Relaxed structures: Im-3m Li(110) on I4/mcm Nb5Ge3(110)

8 cells of Li(110) on 2 of Nb5Ge3(110), with [1-10] along [001]; the film is strained by +4.3% and +3.4% in the plane and −2.9% along its normal. The learned potential PET-MAD placed the film on the substrate, for up to three pairs of terminations. DFT then relaxed up to 6 Å on each side of the interface, with the rest of the substrate held and the rest of the film rigid, and the same atoms of each slab alone.

The interface (Ge24Li40Nb40), relaxed in r2SCAN+rVV10:
104
Lattice="5.123 0 0 0 14.3709 0 0 0 38.4" pbc="T T F"
Ge 3.84 -0.001 7.094
Ge 1.279 7.185 7.094
Nb 2.54 2.125 8.044
Nb 2.589 5.061 8.048
Nb 5.102 9.311 8.044
Nb 0.028 12.246 8.048
Ge 0.008 3.591 8.067
Ge 2.57 10.777 8.067
Nb 0.08 1.058 9.123
Nb 5.054 6.125 9.122
Nb 2.642 8.244 9.123
Nb 2.493 13.31 9.122
Ge 2.595 1.219 10.535
Nb 1.274 3.585 10.496
Nb 3.851 3.6 10.492
Ge 2.528 5.967 10.536
Ge 0.034 8.404 10.535
Nb 1.29 10.786 10.492
Nb 3.835 10.771 10.496
Ge 5.09 13.152 10.536
Nb 0.005 1.053 11.972
Nb 5.115 6.134 11.972
Nb 2.567 8.239 11.972
Nb 2.554 13.319 11.972
Ge 0 3.593 12.896
Ge 2.562 10.778 12.896
Nb 2.562 2.142 13.061
Nb 2.562 5.044 13.061
Nb 0 9.327 13.061
Nb 0 12.229 13.061
Ge 1.281 0 14.112
Ge 3.842 0 14.112
Ge 1.281 7.185 14.112
Ge 3.842 7.185 14.112
Nb 0 2.142 15.163
Nb 0 5.044 15.163
Nb 2.562 9.327 15.163
Nb 2.562 12.229 15.163
Ge 2.562 3.593 15.328
Ge 0 10.778 15.328
Nb 2.568 1.043 16.272
Nb 2.555 6.142 16.269
Nb 0.003 8.231 16.27
Nb 5.117 13.327 16.271
Ge 0.03 1.224 17.719
Nb 1.281 3.601 17.687
Nb 3.839 3.588 17.685
Ge 5.09 5.964 17.717
Ge 2.576 8.412 17.721
Nb 1.273 10.775 17.688
Nb 3.839 10.782 17.687
Ge 2.534 13.145 17.727
Nb 2.637 1.03 19.177
Nb 2.479 6.166 19.177
Nb 0.029 8.209 19.187
Nb 5.063 13.35 19.193
Ge 2.573 3.603 20.064
Ge 5.122 10.779 20.064
Nb 5.119 2.178 20.191
Nb 5.114 5.024 20.192
Nb 2.525 9.364 20.198
Nb 2.582 12.193 20.213
Ge 3.8 7.177 21.34
Ge 1.3 14.361 21.317
Li 1.232 7.209 21.623
Li 3.88 0.069 21.721
Li 4.96 9.343 22.041
Li 2.424 2.215 22.057
Li 2.554 5.049 22.067
Li 0.067 12.161 22.086
Li 4.9 3.587 22.914
Li 2.504 10.634 23.202
Li 2.346 13.354 23.586
Li 0.614 1.013 23.686
Li 4.872 6.273 23.811
Li 2.547 7.785 23.911
Li 3.371 1.698 24.632
Li 2 4.197 24.613
Li 5.082 9.522 24.663
Li 4.787 12.732 24.698
Li 4.33 0.362 26.782
Li 1.769 2.158 26.782
Li 4.33 3.955 26.782
Li 1.769 5.751 26.782
Li 4.33 7.548 26.782
Li 1.769 9.344 26.782
Li 4.33 11.14 26.782
Li 1.769 12.937 26.782
Li 1.767 0.363 29.151
Li 4.328 2.159 29.151
Li 1.767 3.956 29.151
Li 4.328 5.752 29.151
Li 1.767 7.548 29.151
Li 4.328 9.345 29.151
Li 1.767 11.141 29.151
Li 4.328 12.938 29.151
Li 4.321 0.364 31.474
Li 1.76 2.16 31.474
Li 4.321 3.957 31.474
Li 1.76 5.753 31.474
Li 4.321 7.55 31.474
Li 1.76 9.346 31.474
Li 4.321 11.142 31.474
Li 1.76 12.939 31.474

The strained slab of Im-3m Li(110) alone (Li40), relaxed in r2SCAN+rVV10:
40
Lattice="5.123 0 0 0 14.3709 0 0 0 22.4" pbc="T T F"
Li 4.311 0.316 6.51
Li 1.749 2.112 6.51
Li 4.311 3.909 6.51
Li 1.749 5.705 6.51
Li 4.311 7.502 6.51
Li 1.749 9.298 6.51
Li 4.311 11.094 6.51
Li 1.749 12.891 6.51
Li 1.757 0.315 8.833
Li 4.318 2.111 8.833
Li 1.757 3.907 8.833
Li 4.318 5.704 8.833
Li 1.757 7.5 8.833
Li 4.318 9.296 8.833
Li 1.757 11.093 8.833
Li 4.318 12.889 8.833
Li 4.321 0.313 11.198
Li 1.76 2.11 11.198
Li 4.321 3.906 11.198
Li 1.76 5.702 11.198
Li 4.321 7.499 11.198
Li 1.76 9.295 11.198
Li 4.321 11.091 11.198
Li 1.76 12.888 11.198
Li 1.758 0.314 13.566
Li 4.319 2.111 13.566
Li 1.758 3.907 13.566
Li 4.319 5.703 13.566
Li 1.758 7.5 13.566
Li 4.319 9.296 13.566
Li 1.758 11.092 13.566
Li 4.319 12.889 13.566
Li 4.312 0.315 15.89
Li 1.751 2.112 15.89
Li 4.312 3.908 15.89
Li 1.751 5.704 15.89
Li 4.312 7.501 15.89
Li 1.751 9.297 15.89
Li 4.312 11.093 15.89
Li 1.751 12.89 15.89

The interface (Ge24Li40Nb40), relaxed in r2SCAN+rVV10:
104
Lattice="5.123 0 0 0 14.3709 0 0 0 38.4" pbc="T T F"
Ge 0.007 3.59 7.199
Ge 2.569 10.775 7.199
Nb 2.567 2.214 7.275
Nb 2.564 4.957 7.287
Nb 0.006 9.4 7.275
Nb 0.003 12.143 7.287
Nb 0.003 1.072 8.281
Nb 0.008 6.115 8.276
Nb 2.565 8.258 8.281
Nb 2.569 13.301 8.276
Ge 2.559 1.214 9.697
Nb 1.277 3.592 9.655
Nb 3.845 3.592 9.652
Ge 2.559 5.972 9.698
Ge 5.121 8.4 9.697
Nb 1.283 10.777 9.652
Nb 3.838 10.777 9.655
Ge 5.12 13.157 9.698
Nb 5.121 1.053 11.116
Nb 5.122 6.134 11.115
Nb 2.559 8.239 11.116
Nb 2.56 13.319 11.115
Ge 0 3.593 12.053
Ge 2.562 10.778 12.053
Nb 2.562 2.142 12.218
Nb 2.562 5.044 12.218
Nb 0 9.327 12.218
Nb 0 12.229 12.218
Ge 1.281 0 13.269
Ge 3.842 0 13.269
Ge 1.281 7.185 13.269
Ge 3.842 7.185 13.269
Nb 0 2.142 14.32
Nb 0 5.044 14.32
Nb 2.562 9.327 14.32
Nb 2.562 12.229 14.32
Ge 2.562 3.593 14.485
Ge 0 10.778 14.485
Nb 2.562 1.047 15.427
Nb 2.561 6.137 15.42
Nb 0 8.234 15.42
Nb 0 13.324 15.427
Ge 0 1.216 16.872
Nb 1.284 3.586 16.861
Nb 3.838 3.586 16.861
Ge 5.122 5.961 16.862
Ge 2.561 8.409 16.862
Nb 1.277 10.785 16.861
Nb 3.845 10.784 16.861
Ge 2.561 13.154 16.872
Nb 2.561 1.027 18.339
Nb 2.56 6.138 18.291
Nb 5.122 8.231 18.291
Nb 5.122 13.343 18.339
Ge 2.563 3.595 19.274
Ge 0.002 10.775 19.274
Nb 0 2.134 19.368
Nb 0 5.033 19.359
Nb 2.562 9.336 19.359
Nb 2.562 12.236 19.368
Ge 1.28 7.187 20.455
Ge 3.841 7.182 20.455
Ge 3.842 0.002 20.555
Ge 1.28 14.367 20.556
Li 2.553 2.092 21.308
Li 5.111 12.276 21.308
Li 2.555 5.076 21.404
Li 5.113 9.293 21.404
Li 5.106 3.47 22.023
Li 2.534 10.897 22.023
Li 0.002 6.269 22.444
Li 2.564 8.098 22.445
Li 0.011 0.738 22.853
Li 2.573 13.628 22.852
Li 2.611 2.748 24.216
Li 0.05 11.617 24.216
Li 2.618 6.111 24.384
Li 0.059 8.254 24.384
Li 0.071 4.443 24.621
Li 2.637 9.923 24.621
Li 2.682 0.895 26.697
Li 0.12 2.692 26.697
Li 2.682 4.488 26.697
Li 0.12 6.284 26.697
Li 2.682 8.081 26.697
Li 0.12 9.877 26.697
Li 2.682 11.674 26.697
Li 0.12 13.47 26.697
Li 0.118 0.896 29.065
Li 2.68 2.693 29.065
Li 0.118 4.489 29.065
Li 2.68 6.285 29.065
Li 0.118 8.082 29.065
Li 2.68 9.878 29.065
Li 0.118 11.674 29.065
Li 2.68 13.471 29.065
Li 2.673 0.897 31.389
Li 0.111 2.694 31.389
Li 2.673 4.49 31.389
Li 0.111 6.287 31.389
Li 2.673 8.083 31.389
Li 0.111 9.879 31.389
Li 2.673 11.676 31.389
Li 0.111 13.472 31.389

The interface (Ge24Li40Nb40), relaxed in r2SCAN+rVV10:
104
Lattice="5.123 0 0 0 14.3709 0 0 0 38.4" pbc="T T F"
Ge 1.284 0.003 7.093
Ge 3.842 0.001 7.098
Ge 1.28 7.186 7.098
Ge 3.845 7.188 7.093
Nb 2.566 2.117 8.15
Ge 0.002 3.591 8.216
Nb 2.567 5.07 8.15
Nb 0.004 9.303 8.15
Ge 2.563 10.777 8.216
Nb 0.006 12.255 8.15
Nb 0.001 1.068 9.25
Nb 0.004 6.114 9.249
Nb 2.563 8.253 9.25
Nb 2.565 13.3 9.249
Nb 1.269 3.594 10.642
Nb 3.849 3.592 10.642
Nb 1.288 10.778 10.642
Nb 3.831 10.779 10.642
Ge 2.558 1.217 10.659
Ge 2.56 5.97 10.661
Ge 5.12 8.403 10.659
Ge 5.121 13.155 10.661
Nb 5.121 1.051 12.116
Nb 5.122 6.137 12.116
Nb 2.559 8.236 12.116
Nb 2.56 13.322 12.116
Ge 0 3.593 13.032
Ge 2.562 10.778 13.032
Nb 2.562 2.142 13.197
Nb 2.562 5.044 13.197
Nb 0 9.327 13.197
Nb 0 12.229 13.197
Ge 1.281 0 14.248
Ge 3.842 0 14.248
Ge 1.281 7.185 14.248
Ge 3.842 7.185 14.248
Nb 0.026 2.132 15.293
Nb 0.024 5.055 15.294
Nb 2.536 9.316 15.293
Nb 2.538 12.24 15.295
Ge 2.595 3.593 15.466
Ge 5.091 10.779 15.465
Nb 2.593 1.049 16.411
Nb 2.592 6.138 16.413
Nb 5.091 8.235 16.411
Nb 5.094 13.323 16.412
Ge 0.069 1.224 17.828
Nb 3.915 3.594 17.821
Ge 0.065 5.97 17.83
Ge 2.494 8.41 17.832
Nb 3.772 10.779 17.816
Ge 2.5 13.154 17.833
Nb 1.368 3.596 17.856
Nb 1.193 10.782 17.859
Nb 2.667 1.047 19.286
Nb 2.656 6.149 19.281
Nb 5.024 8.233 19.284
Nb 5.044 13.33 19.268
Nb 0.218 4.968 20.248
Nb 0.237 2.199 20.26
Ge 2.743 3.608 20.316
Nb 2.314 9.407 20.259
Ge 4.914 10.794 20.323
Nb 2.346 12.147 20.254
Li 1.446 0.043 21.932
Li 1.267 7.183 21.926
Li 4.359 12.979 22.044
Li 3.36 5.576 22.118
Li 4.319 8.813 22.103
Li 3.396 1.835 22.189
Li 1.198 3.663 22.613
Li 1.218 10.859 22.583
Li 3.737 10.896 24.218
Li 3.858 3.706 24.407
Li 3.812 0.078 24.477
Li 1.126 1.697 24.478
Li 1.17 5.626 24.511
Li 3.843 7.243 24.473
Li 1.407 8.881 24.458
Li 1.357 12.818 24.5
Li 1.322 0.082 26.829
Li 3.883 1.879 26.829
Li 1.322 3.675 26.829
Li 3.883 5.472 26.829
Li 1.322 7.268 26.829
Li 3.883 9.064 26.829
Li 1.322 10.861 26.829
Li 3.883 12.657 26.829
Li 3.881 0.083 29.198
Li 1.319 1.88 29.198
Li 3.881 3.676 29.198
Li 1.319 5.472 29.198
Li 3.881 7.269 29.198
Li 1.319 9.065 29.198
Li 3.881 10.861 29.198
Li 1.319 12.658 29.198
Li 1.312 0.084 31.521
Li 3.874 1.881 31.521
Li 1.312 3.677 31.521
Li 3.874 5.474 31.521
Li 1.312 7.27 31.521
Li 3.874 9.066 31.521
Li 1.312 10.863 31.521
Li 3.874 12.659 31.521
